Relaxed structures from a DFT study of a vacancy of Ga paired with O in place of N at the 180° domain wall on (21-30) in wurtzite GaN

They can include metastable forms and reference structures, such as a clean host or a free molecule. Learned potentials proposed many of the starting structures, and made any amorphous part.

The defect with the wall at one place (Ga107N107O, charge -2), relaxed in r2SCAN+rVV10:
215
Lattice="10.3488 0 0 0 8.4054 0 -0.0001 2.9988 28.1843" pbc="T T T"
N 2.791 0.245 0.399
N 7.963 0.247 0.4
Ga 4.765 0.261 0.384
Ga 9.939 0.264 0.389
Ga 2.177 2.015 0.734
N 5.376 2.032 0.748
Ga 7.353 2.017 0.732
N 0.203 2.033 0.755
N 2.785 5.658 1.449
Ga 4.765 5.662 1.442
N 7.957 5.66 1.449
Ga 9.937 5.662 1.45
Ga 2.154 7.444 1.738
Ga 7.329 7.446 1.739
N 0.215 7.454 1.771
N 5.388 7.454 1.767
Ga 4.74 2.65 2.44
Ga 9.914 2.651 2.444
N 2.797 2.652 2.462
N 7.971 2.653 2.462
N 0.211 4.444 2.815
Ga 2.154 4.45 2.787
N 5.384 4.444 2.809
Ga 7.328 4.45 2.786
N 2.791 8.053 3.495
Ga 4.738 8.057 3.489
N 7.965 8.054 3.496
Ga 9.913 8.057 3.491
Ga 2.152 1.446 3.835
Ga 7.327 1.447 3.835
N 0.203 1.45 3.847
N 5.378 1.45 3.845
N 2.791 5.048 4.536
Ga 4.738 5.048 4.532
N 7.964 5.048 4.536
Ga 9.912 5.048 4.535
N 0.203 6.85 4.881
Ga 2.154 6.851 4.871
N 5.377 6.85 4.879
Ga 7.328 6.851 4.871
N 2.79 2.048 5.577
Ga 4.741 2.047 5.573
N 7.964 2.048 5.577
Ga 9.915 2.047 5.574
N 0.203 3.85 5.923
Ga 2.151 3.85 5.912
N 5.377 3.85 5.921
Ga 7.325 3.85 5.913
N 2.79 7.447 6.611
N 7.964 7.448 6.612
Ga 4.739 7.451 6.608
Ga 9.913 7.452 6.609
N 0.202 0.845 6.962
Ga 2.15 0.841 6.954
N 5.376 0.845 6.962
Ga 7.324 0.841 6.955
N 2.796 4.454 7.647
N 7.97 4.454 7.648
Ga 4.74 4.448 7.658
Ga 9.914 4.448 7.658
N 0.208 6.245 7.994
Ga 2.151 6.247 8.002
N 5.382 6.245 7.994
Ga 7.325 6.248 8.003
N 2.8 1.443 8.688
N 7.974 1.444 8.689
Ga 4.74 1.452 8.705
Ga 9.914 1.453 8.705
N 0.195 3.239 9.006
Ga 2.175 3.234 9.001
N 5.368 3.239 9.008
Ga 7.348 3.235 9.003
N 2.785 6.864 9.706
Ga 4.762 6.882 9.71
N 7.959 6.865 9.706
Ga 9.936 6.882 9.71
Ga 2.175 8.635 10.057
Ga 7.349 8.636 10.059
N 0.2 8.652 10.055
N 5.374 8.652 10.057
N 2.242 3.845 10.838
N 7.416 3.846 10.839
Ga 0.266 3.862 10.853
Ga 5.44 3.862 10.857
Ga 2.853 5.615 11.204
N 4.829 5.634 11.19
Ga 8.028 5.615 11.204
N 10.004 5.634 11.188
Ga 0.265 9.262 11.91
N 2.246 9.257 11.887
Ga 5.44 9.262 11.913
N 7.42 9.258 11.889
Ga 2.874 2.639 12.209
N 4.813 2.647 12.205
Ga 8.046 2.64 12.211
N 9.986 2.647 12.197
Ga 0.285 6.251 12.911
N 2.228 6.252 12.9
Ga 5.46 6.25 12.912
N 7.402 6.253 12.901
N 9.987 8.043 13.246
Ga 2.87 8.049 13.258
N 4.814 8.043 13.251
Ga 8.044 8.05 13.261
N 2.232 3.247 13.931
N 7.404 3.247 13.934
Ga 0.285 3.251 13.948
Ga 5.457 3.25 13.96
Ga 2.867 5.045 14.306
N 4.816 5.048 14.282
Ga 8.042 5.045 14.306
N 9.99 5.047 14.277
Ga 0.278 8.648 15.002
N 2.227 8.647 14.975
Ga 5.453 8.648 15.007
N 7.402 8.649 14.98
Ga 2.858 2.044 15.346
N 4.81 2.045 15.317
Ga 8.044 2.046 15.344
N 9.992 2.049 15.301
Ga 0.274 5.639 16.038
N 2.223 5.645 16.015
Ga 5.446 5.644 16.042
N 7.395 5.65 16.014
Ga 2.855 7.45 16.389
N 4.806 7.443 16.363
Ga 8.041 7.449 16.39
N 9.987 7.435 16.351
N 2.206 2.64 17.054
Ga 5.448 2.644 17.078
N 7.4 2.649 17.053
Ga 0.275 2.669 17.062
Ga 2.846 4.442 17.437
N 4.797 4.442 17.4
N 9.974 4.441 17.402
Ga 8.028 4.45 17.433
Ga 0.274 8.038 18.118
Ga 5.445 8.048 18.119
N 7.396 8.043 18.1
N 2.205 8.06 18.09
O 9.87 9.771 18.175
N 4.822 9.841 18.419
Ga 2.839 9.864 18.503
Ga 7.992 9.852 18.48
N 7.367 5.048 19.127
N 2.211 5.059 19.134
Ga 0.254 5.025 19.195
Ga 5.433 5.048 19.162
Ga 8.036 6.832 19.508
Ga 2.834 6.851 19.505
N 4.787 6.854 19.483
N 9.974 6.882 19.467
N 2.341 10.446 20.173
N 7.368 10.444 20.183
Ga 5.396 10.451 20.198
Ga 2.804 3.8 20.524
Ga 8.073 3.833 20.533
N 4.801 3.866 20.533
N 9.919 3.974 20.54
N 2.207 7.436 21.229
Ga 5.435 7.449 21.23
N 7.37 7.428 21.22
Ga 0.243 7.476 21.24
Ga 2.8 9.272 21.533
N 4.8 9.233 21.59
Ga 8.076 9.243 21.565
N 9.92 9.142 21.68
Ga 0.25 4.399 22.213
N 2.213 4.441 22.27
Ga 5.438 4.445 22.257
N 7.371 4.44 22.277
Ga 2.836 6.237 22.598
N 4.791 6.243 22.62
Ga 8.057 6.233 22.59
N 9.991 6.212 22.643
Ga 0.252 9.835 23.247
N 2.215 9.844 23.319
Ga 5.438 9.844 23.296
N 7.373 9.854 23.32
Ga 2.846 3.236 23.623
Ga 8.039 3.238 23.627
N 4.796 3.243 23.658
N 9.978 3.232 23.667
N 7.397 6.847 24.345
Ga 0.264 6.857 24.326
Ga 5.451 6.85 24.325
N 2.22 6.844 24.356
Ga 2.856 8.644 24.667
N 4.806 8.642 24.708
Ga 8.057 8.648 24.658
N 9.992 8.646 24.742
Ga 0.274 3.841 25.363
Ga 5.453 3.843 25.368
N 2.22 3.851 25.389
N 7.395 3.854 25.391
Ga 2.866 5.643 25.715
N 4.811 5.64 25.735
Ga 8.047 5.646 25.713
N 9.986 5.638 25.746
N 2.226 9.248 26.438
N 7.398 9.248 26.431
Ga 0.285 9.256 26.43
Ga 5.461 9.254 26.417
Ga 2.852 11.038 26.715
N 4.832 11.041 26.748
Ga 8.031 11.037 26.715
N 10.009 11.045 26.758
Ga 0.266 6.28 27.427
N 2.244 6.261 27.45
Ga 5.442 6.281 27.422
N 7.417 6.265 27.447
Ga 2.856 8.033 27.772
N 4.831 8.049 27.801
Ga 8.034 8.037 27.769
N 10.008 8.047 27.816

The defect with the wall at one place (Ga107N107O, charge -2), relaxed in r2SCAN+rVV10:
215
Lattice="10.3488 0 0 0 8.4054 0 -0.0001 2.9988 28.1843" pbc="T T T"
N 2.772 0.244 0.388
N 7.946 0.243 0.387
Ga 4.747 0.26 0.406
Ga 9.922 0.261 0.402
N 0.183 2.032 0.737
N 5.358 2.032 0.739
Ga 2.16 2.014 0.753
Ga 7.335 2.013 0.753
N 2.768 5.656 1.439
N 7.942 5.656 1.437
Ga 4.747 5.66 1.463
Ga 9.922 5.66 1.46
N 0.202 7.451 1.747
Ga 2.141 7.444 1.76
Ga 7.314 7.443 1.759
N 5.375 7.451 1.754
Ga 4.728 2.649 2.462
Ga 9.903 2.649 2.46
N 2.786 2.651 2.45
N 7.96 2.651 2.45
N 0.201 4.442 2.796
Ga 2.144 4.448 2.81
N 5.374 4.442 2.8
Ga 7.318 4.448 2.808
N 2.784 8.051 3.484
Ga 4.731 8.053 3.51
N 7.955 8.051 3.481
Ga 9.903 8.055 3.498
N 0.198 1.445 3.827
N 5.372 1.447 3.832
Ga 2.146 1.444 3.856
Ga 7.32 1.443 3.856
N 2.786 5.048 4.53
N 7.961 5.045 4.525
Ga 4.734 5.047 4.557
Ga 9.91 5.047 4.552
Ga 2.144 6.85 4.894
N 5.378 6.849 4.867
Ga 7.33 6.848 4.896
N 0.196 6.853 4.851
N 2.793 2.048 5.564
Ga 4.742 2.042 5.592
N 7.965 2.044 5.565
Ga 9.914 2.037 5.588
N 0.201 3.833 5.901
Ga 2.147 3.847 5.94
N 5.382 3.841 5.913
Ga 7.332 3.849 5.939
Ga 4.74 7.448 6.628
N 7.983 7.444 6.604
N 2.788 7.453 6.603
Ga 9.914 7.473 6.613
N 0.214 0.839 6.952
Ga 2.16 0.849 6.983
N 5.391 0.84 6.95
Ga 7.342 0.841 6.987
N 7.983 4.459 7.64
N 2.792 4.442 7.651
Ga 4.743 4.447 7.67
Ga 9.915 4.436 7.668
O 0.318 6.17 7.726
N 5.367 6.24 7.969
Ga 2.196 6.251 8.03
Ga 7.349 6.262 8.053
N 2.821 1.446 8.677
Ga 4.756 1.447 8.712
Ga 9.935 1.424 8.745
N 7.977 1.458 8.685
N 0.215 3.281 9.017
N 5.401 3.252 9.033
Ga 2.153 3.231 9.058
Ga 7.355 3.25 9.056
N 2.82 6.843 9.733
Ga 4.792 6.849 9.748
N 7.846 6.844 9.723
Ga 2.115 8.637 10.084
Ga 7.385 8.604 10.074
N 5.388 8.669 10.083
N 0.269 8.776 10.09
N 2.818 3.827 10.77
Ga 4.754 3.848 10.781
N 7.981 3.835 10.779
Ga 9.946 3.875 10.79
Ga 2.112 5.642 11.115
N 5.389 5.631 11.14
Ga 7.389 5.671 11.083
N 0.268 5.541 11.229
N 2.818 9.244 11.827
Ga 4.751 9.249 11.807
N 7.976 9.245 11.82
Ga 9.939 9.203 11.762
Ga 2.132 2.632 12.14
Ga 7.353 2.635 12.148
N 0.198 2.61 12.193
N 5.398 2.642 12.17
Ga 4.751 6.243 12.846
Ga 9.937 6.234 12.797
N 7.974 6.243 12.869
N 2.816 6.252 12.87
N 0.211 8.036 13.217
Ga 2.15 8.042 13.177
N 5.393 8.047 13.209
Ga 7.343 8.04 13.174
N 2.792 3.245 13.895
Ga 4.738 3.249 13.875
N 7.969 3.243 13.906
Ga 9.925 3.255 13.875
Ga 2.132 5.046 14.208
Ga 7.333 5.043 14.217
N 0.197 5.045 14.292
N 5.383 5.04 14.258
Ga 4.735 8.647 14.918
Ga 9.914 8.645 14.913
N 2.794 8.657 14.941
N 7.969 8.655 14.939
N 0.203 2.036 15.295
Ga 2.142 2.045 15.263
N 5.378 2.039 15.284
Ga 7.323 2.041 15.265
N 2.791 5.647 15.981
N 7.963 5.647 15.988
Ga 4.728 5.653 15.967
Ga 9.904 5.655 15.98
N 0.179 7.444 16.308
Ga 2.157 7.436 16.264
N 5.357 7.44 16.298
Ga 7.337 7.436 16.265
N 2.772 2.664 16.996
Ga 4.746 2.679 16.972
N 7.945 2.66 16.999
Ga 9.923 2.678 16.977
Ga 2.155 4.435 17.319
Ga 7.332 4.432 17.321
N 0.18 4.446 17.365
N 5.357 4.447 17.35
N 2.225 8.05 18.134
N 7.398 8.048 18.133
Ga 0.25 8.066 18.123
Ga 5.423 8.064 18.118
Ga 2.836 9.82 18.465
N 4.813 9.835 18.482
Ga 8.011 9.818 18.468
N 9.985 9.835 18.489
Ga 0.252 5.06 19.183
N 2.232 5.058 19.183
Ga 5.424 5.059 19.175
N 7.403 5.056 19.183
Ga 2.86 6.843 19.473
Ga 8.034 6.841 19.472
N 4.8 6.851 19.5
N 9.974 6.851 19.505
Ga 0.274 10.454 20.178
N 2.217 10.456 20.195
Ga 5.449 10.453 20.174
N 7.391 10.455 20.196
Ga 2.86 3.848 20.52
N 4.804 3.841 20.543
Ga 8.034 3.847 20.521
N 9.978 3.841 20.548
Ga 0.276 7.455 21.225
N 2.223 7.452 21.229
Ga 5.45 7.454 21.222
N 7.398 7.451 21.229
Ga 2.861 9.25 21.568
Ga 8.036 9.249 21.569
N 4.81 9.253 21.578
N 9.985 9.253 21.581
Ga 0.276 4.446 22.268
N 2.224 4.446 22.27
Ga 5.45 4.445 22.265
N 7.398 4.446 22.27
Ga 2.86 6.249 22.605
N 4.811 6.248 22.613
Ga 8.034 6.248 22.604
N 9.985 6.248 22.614
Ga 0.273 9.85 23.308
Ga 5.447 9.849 23.306
N 2.224 9.851 23.311
N 7.398 9.85 23.311
Ga 2.863 3.247 23.646
Ga 8.037 3.247 23.646
N 4.811 3.247 23.654
N 9.985 3.247 23.656
Ga 0.275 6.849 24.343
N 2.224 6.845 24.345
Ga 5.449 6.849 24.342
N 7.398 6.845 24.345
Ga 2.864 8.644 24.688
N 4.811 8.647 24.695
Ga 8.038 8.644 24.688
N 9.986 8.647 24.696
Ga 0.274 3.845 25.391
Ga 5.448 3.845 25.391
N 2.218 3.851 25.381
N 7.392 3.851 25.381
Ga 2.863 5.645 25.736
N 4.806 5.643 25.727
Ga 8.037 5.644 25.736
N 9.98 5.643 25.727
N 2.214 9.246 26.423
N 7.388 9.246 26.422
Ga 0.274 9.255 26.438
Ga 5.448 9.255 26.439
Ga 2.839 11.038 26.736
N 4.82 11.042 26.742
Ga 8.013 11.037 26.735
N 9.993 11.042 26.74
Ga 0.252 6.28 27.443
N 2.228 6.262 27.44
Ga 5.426 6.279 27.444
N 7.402 6.261 27.439
Ga 2.838 8.033 27.792
N 4.814 8.049 27.791
Ga 8.012 8.033 27.791
N 9.988 8.049 27.789

The defect with the wall at one place (Ga107N107O, charge -2), relaxed in r2SCAN+rVV10:
215
Lattice="10.3488 0 0 0 8.4054 0 -0.0001 2.9988 28.1843" pbc="T T T"
N 2.787 0.244 0.392
N 7.961 0.245 0.392
Ga 4.763 0.261 0.394
Ga 9.937 0.262 0.396
N 0.199 2.033 0.746
Ga 2.176 2.014 0.743
N 5.372 2.033 0.744
Ga 7.349 2.015 0.743
N 2.781 5.658 1.441
N 7.955 5.658 1.442
Ga 4.761 5.663 1.45
Ga 9.935 5.663 1.452
Ga 2.153 7.444 1.748
Ga 7.327 7.445 1.748
N 0.213 7.454 1.762
N 5.387 7.454 1.761
Ga 4.739 2.65 2.45
N 2.796 2.652 2.456
N 7.97 2.652 2.456
Ga 9.913 2.65 2.451
N 0.209 4.444 2.802
Ga 2.153 4.449 2.795
N 5.383 4.444 2.802
Ga 7.327 4.449 2.796
N 2.79 8.052 3.488
Ga 4.738 8.056 3.499
N 7.964 8.053 3.488
Ga 9.912 8.056 3.499
N 0.203 1.45 3.837
Ga 2.152 1.446 3.845
N 5.378 1.45 3.838
Ga 7.327 1.446 3.845
N 2.791 5.047 4.529
Ga 4.739 5.047 4.541
N 7.965 5.047 4.529
Ga 9.913 5.047 4.541
N 0.204 6.849 4.872
Ga 2.155 6.85 4.88
N 5.378 6.849 4.873
Ga 7.329 6.85 4.881
N 2.792 2.047 5.57
Ga 4.742 2.046 5.582
N 7.966 2.047 5.571
Ga 9.917 2.046 5.58
N 0.204 3.849 5.913
Ga 2.152 3.849 5.922
N 5.379 3.849 5.915
Ga 7.327 3.849 5.923
N 2.792 7.446 6.604
Ga 4.742 7.449 6.619
N 7.966 7.446 6.606
Ga 9.916 7.449 6.618
N 0.206 0.842 6.947
Ga 2.153 0.84 6.963
N 5.38 0.842 6.952
Ga 7.327 0.84 6.964
N 2.799 4.452 7.641
N 7.973 4.453 7.643
Ga 4.742 4.447 7.668
Ga 9.917 4.447 7.668
N 0.21 6.244 7.987
Ga 2.152 6.246 8.011
N 5.386 6.243 7.99
Ga 7.329 6.247 8.015
N 2.806 1.442 8.681
Ga 4.744 1.45 8.712
N 7.978 1.444 8.683
Ga 9.918 1.449 8.706
N 0.201 3.232 8.996
Ga 2.179 3.232 9.011
N 5.372 3.235 9.002
Ga 7.352 3.235 9.013
N 2.79 6.864 9.7
Ga 4.764 6.879 9.722
N 7.965 6.866 9.704
Ga 9.942 6.881 9.723
N 5.381 8.649 10.047
N 0.208 8.652 10.038
Ga 2.177 8.634 10.066
Ga 7.357 8.636 10.071
N 2.24 3.842 10.834
N 7.41 3.848 10.835
Ga 0.265 3.847 10.864
Ga 5.435 3.856 10.867
Ga 2.846 5.615 11.213
N 4.822 5.626 11.185
Ga 8.034 5.614 11.215
N 10.006 5.615 11.172
Ga 0.27 9.287 11.911
N 2.226 9.253 11.887
Ga 5.437 9.262 11.917
N 7.417 9.265 11.887
Ga 2.856 2.636 12.23
N 4.795 2.642 12.201
Ga 8.037 2.645 12.226
N 9.972 2.643 12.205
Ga 0.284 6.235 12.91
Ga 5.454 6.249 12.914
N 7.397 6.247 12.902
N 2.208 6.265 12.89
O 9.866 7.959 12.959
N 4.822 8.034 13.223
Ga 2.847 8.063 13.301
Ga 7.996 8.053 13.277
N 7.372 3.25 13.925
N 2.216 3.261 13.932
Ga 0.26 3.234 14.001
Ga 5.44 3.253 13.968
Ga 8.039 5.031 14.31
Ga 2.839 5.051 14.307
N 4.791 5.056 14.282
N 9.977 5.087 14.266
N 2.345 8.645 14.972
Ga 5.4 8.65 15.002
N 7.371 8.642 14.983
Ga 2.802 2 15.322
Ga 8.073 2.033 15.331
N 4.801 2.065 15.332
N 9.921 2.172 15.337
N 2.207 5.637 16.028
Ga 5.435 5.649 16.03
N 7.37 5.629 16.019
Ga 0.243 5.678 16.039
Ga 2.798 7.473 16.333
N 4.798 7.431 16.389
Ga 8.075 7.443 16.365
N 9.919 7.344 16.477
Ga 0.248 2.6 17.012
N 2.211 2.641 17.07
Ga 5.435 2.646 17.057
N 7.369 2.639 17.077
Ga 2.833 4.437 17.397
N 4.788 4.444 17.419
Ga 8.054 4.433 17.389
N 9.988 4.412 17.441
Ga 0.249 8.036 18.043
N 2.21 8.044 18.117
Ga 5.435 8.044 18.093
N 7.368 8.053 18.118
Ga 2.839 9.841 18.428
Ga 8.032 9.843 18.431
N 4.791 9.847 18.459
N 9.973 9.836 18.467
Ga 5.445 5.049 19.126
N 7.391 5.049 19.144
Ga 0.257 5.056 19.126
N 2.214 5.047 19.155
Ga 2.847 6.849 19.471
N 4.798 6.843 19.505
N 9.985 6.848 19.537
Ga 8.047 6.853 19.462
Ga 0.266 10.447 20.16
Ga 5.445 10.448 20.164
N 2.218 10.45 20.194
N 7.392 10.453 20.195
Ga 2.856 3.846 20.51
N 4.807 3.845 20.536
Ga 8.037 3.849 20.507
N 9.983 3.843 20.546
Ga 5.45 7.447 21.207
N 7.396 7.449 21.231
Ga 0.274 7.451 21.22
N 2.225 7.45 21.24
N 4.811 9.249 21.579
Ga 8.038 9.249 21.553
Ga 2.861 9.25 21.554
N 9.986 9.253 21.589
Ga 0.275 4.447 22.25
Ga 5.452 4.446 22.246
N 2.226 4.448 22.271
N 7.4 4.449 22.268
Ga 2.866 6.248 22.598
N 4.815 6.246 22.619
Ga 8.042 6.25 22.594
N 9.989 6.245 22.634
Ga 5.454 9.85 23.293
Ga 0.278 9.852 23.297
N 2.23 9.851 23.315
N 7.403 9.851 23.314
Ga 2.87 3.247 23.633
Ga 8.045 3.248 23.631
N 4.818 3.247 23.656
N 9.992 3.249 23.662
Ga 0.283 6.849 24.338
Ga 5.458 6.849 24.331
N 2.233 6.846 24.353
N 7.406 6.846 24.351
Ga 2.873 8.645 24.676
N 4.821 8.648 24.699
Ga 8.048 8.645 24.675
N 9.995 8.649 24.704
Ga 0.284 3.847 25.381
Ga 5.459 3.846 25.377
N 2.229 3.853 25.385
N 7.403 3.853 25.384
Ga 2.875 5.645 25.727
N 4.817 5.643 25.733
Ga 8.049 5.646 25.725
N 9.991 5.643 25.74
N 2.227 9.248 26.428
N 7.401 9.248 26.427
Ga 0.287 9.257 26.428
Ga 5.462 9.256 26.425
Ga 2.854 11.039 26.724
N 4.834 11.043 26.745
Ga 8.029 11.039 26.724
N 10.009 11.044 26.748
Ga 0.267 6.281 27.437
N 2.244 6.262 27.446
Ga 5.441 6.281 27.433
N 7.417 6.263 27.445
Ga 2.854 8.034 27.78
Ga 8.028 8.035 27.78
N 4.83 8.051 27.795
N 10.004 8.052 27.797

The defect with the wall at one place (Ga107N107O, charge -2), relaxed in r2SCAN+rVV10:
215
Lattice="10.3488 0 0 0 8.4054 0 -0.0001 2.9988 28.1843" pbc="T T T"
N 2.786 0.244 0.393
N 7.959 0.245 0.393
Ga 4.761 0.261 0.395
Ga 9.935 0.262 0.396
N 0.197 2.033 0.745
Ga 2.174 2.014 0.742
N 5.371 2.033 0.743
Ga 7.348 2.015 0.742
N 2.78 5.657 1.442
N 7.953 5.658 1.442
Ga 4.76 5.662 1.451
Ga 9.934 5.663 1.452
Ga 2.151 7.444 1.748
Ga 7.325 7.444 1.748
N 0.211 7.454 1.762
N 5.385 7.453 1.761
Ga 4.736 2.65 2.449
Ga 9.911 2.651 2.449
N 2.794 2.652 2.455
N 7.968 2.652 2.454
N 0.207 4.444 2.804
Ga 2.151 4.449 2.796
N 5.381 4.444 2.804
Ga 7.325 4.45 2.796
N 2.788 8.052 3.488
Ga 4.736 8.055 3.499
N 7.962 8.052 3.489
Ga 9.91 8.056 3.499
N 0.202 1.45 3.834
Ga 2.15 1.446 3.842
N 5.376 1.45 3.835
Ga 7.325 1.446 3.842
N 2.788 5.047 4.53
Ga 4.737 5.048 4.542
N 7.963 5.048 4.53
Ga 9.911 5.049 4.542
N 0.202 6.85 4.873
N 5.376 6.85 4.874
Ga 2.152 6.85 4.881
Ga 7.327 6.851 4.882
N 2.79 2.048 5.566
Ga 4.739 2.046 5.577
N 7.963 2.048 5.566
Ga 9.913 2.047 5.575
N 0.202 3.847 5.915
Ga 2.151 3.849 5.926
N 5.377 3.847 5.916
Ga 7.326 3.849 5.926
N 2.79 7.449 6.607
Ga 4.741 7.448 6.623
N 7.965 7.449 6.608
Ga 9.916 7.448 6.622
N 0.204 0.846 6.943
N 5.378 0.846 6.948
Ga 2.151 0.846 6.961
Ga 7.325 0.846 6.962
N 2.791 4.445 7.645
N 7.965 4.446 7.646
Ga 4.74 4.448 7.663
Ga 9.915 4.45 7.662
N 0.203 6.248 7.993
Ga 2.15 6.244 8.006
N 5.38 6.246 7.993
Ga 7.327 6.245 8.008
Ga 4.743 1.444 8.704
Ga 9.917 1.444 8.697
N 2.8 1.451 8.677
N 7.972 1.452 8.678
N 0.21 3.239 9.024
N 5.384 3.24 9.028
Ga 2.152 3.243 9.053
Ga 7.327 3.245 9.054
N 2.806 6.846 9.72
N 7.978 6.848 9.725
Ga 4.744 6.854 9.757
Ga 9.918 6.857 9.762
N 0.204 8.645 10.024
Ga 2.178 8.636 10.05
N 5.375 8.64 10.036
Ga 7.356 8.639 10.055
N 2.786 3.861 10.741
N 7.963 3.865 10.739
Ga 4.759 3.872 10.763
Ga 9.938 3.872 10.76
N 0.208 5.637 11.08
Ga 2.177 5.632 11.106
N 5.378 5.641 11.088
Ga 7.354 5.634 11.112
N 2.224 9.245 11.874
Ga 0.272 9.293 11.888
Ga 5.438 9.264 11.902
N 7.414 9.257 11.874
N 4.812 2.624 12.228
N 9.991 2.628 12.232
Ga 2.837 2.611 12.263
Ga 8.02 2.619 12.259
N 2.228 6.27 12.919
N 7.413 6.251 12.932
O 9.861 7.96 12.937
Ga 0.271 6.253 12.959
Ga 5.434 6.258 12.957
N 4.821 8.041 13.218
Ga 7.997 8.046 13.269
Ga 2.853 8.059 13.295
N 2.213 3.264 13.938
N 7.37 3.253 13.931
Ga 0.263 3.228 13.996
Ga 5.442 3.25 13.961
N 4.787 5.047 14.287
Ga 8.043 5.033 14.304
Ga 2.841 5.052 14.302
N 9.975 5.076 14.272
N 2.35 8.648 14.967
N 7.374 8.646 14.978
Ga 5.403 8.655 15.001
Ga 2.807 1.999 15.328
Ga 8.078 2.031 15.338
N 4.804 2.068 15.335
N 9.923 2.176 15.342
N 2.209 5.635 16.029
Ga 5.439 5.647 16.035
N 7.373 5.626 16.02
Ga 0.247 5.673 16.046
Ga 2.798 7.473 16.328
N 4.801 7.431 16.385
Ga 8.076 7.442 16.361
N 9.922 7.343 16.471
Ga 0.25 2.6 17.015
N 2.213 2.642 17.073
Ga 5.437 2.645 17.059
N 7.371 2.639 17.079
Ga 2.835 4.438 17.398
N 4.79 4.443 17.421
Ga 8.055 4.433 17.391
N 9.989 4.412 17.446
Ga 0.25 8.036 18.04
N 2.212 8.044 18.115
Ga 5.437 8.044 18.092
N 7.371 8.053 18.115
Ga 2.841 9.84 18.429
Ga 8.034 9.842 18.433
N 4.792 9.846 18.459
N 9.974 9.835 18.468
Ga 5.446 5.048 19.128
N 7.392 5.049 19.146
Ga 0.259 5.056 19.129
N 2.215 5.047 19.156
Ga 2.847 6.85 19.47
N 4.799 6.843 19.504
N 9.986 6.849 19.536
Ga 8.048 6.853 19.462
Ga 0.267 10.446 20.161
N 2.219 10.45 20.195
Ga 5.446 10.447 20.165
N 7.393 10.452 20.195
Ga 2.857 3.845 20.511
N 4.808 3.844 20.537
Ga 8.038 3.848 20.508
N 9.984 3.842 20.548
N 2.226 7.45 21.239
Ga 5.45 7.447 21.207
N 7.397 7.449 21.231
Ga 0.275 7.45 21.22
Ga 2.861 9.25 21.555
N 4.812 9.249 21.58
Ga 8.039 9.249 21.554
N 9.987 9.253 21.59
Ga 5.452 4.445 22.247
Ga 0.275 4.446 22.251
N 2.227 4.447 22.272
N 7.401 4.448 22.269
Ga 2.866 6.248 22.597
N 4.815 6.246 22.619
Ga 8.042 6.249 22.594
N 9.99 6.245 22.633
Ga 5.454 9.849 23.293
Ga 0.278 9.852 23.298
N 2.23 9.851 23.316
N 7.403 9.851 23.314
Ga 2.87 3.247 23.634
Ga 8.045 3.247 23.632
N 4.818 3.247 23.656
N 9.992 3.248 23.663
Ga 0.283 6.849 24.338
Ga 5.458 6.849 24.331
N 2.232 6.846 24.353
N 7.406 6.846 24.35
Ga 2.873 8.645 24.677
N 4.82 8.648 24.7
Ga 8.048 8.645 24.676
N 9.995 8.648 24.704
Ga 0.284 3.847 25.382
Ga 5.459 3.846 25.378
N 2.228 3.852 25.386
N 7.402 3.852 25.384
Ga 2.874 5.645 25.727
N 4.817 5.643 25.733
Ga 8.048 5.645 25.725
N 9.99 5.643 25.739
N 2.226 9.248 26.428
N 7.4 9.248 26.427
Ga 0.286 9.257 26.429
Ga 5.461 9.256 26.426
Ga 2.853 11.038 26.724
N 4.833 11.043 26.745
Ga 8.028 11.039 26.724
N 10.008 11.043 26.748
Ga 0.265 6.281 27.437
N 2.242 6.262 27.445
Ga 5.44 6.281 27.433
N 7.416 6.263 27.444
Ga 2.853 8.034 27.781
Ga 8.027 8.034 27.78
N 4.829 8.051 27.795
N 10.003 8.051 27.798
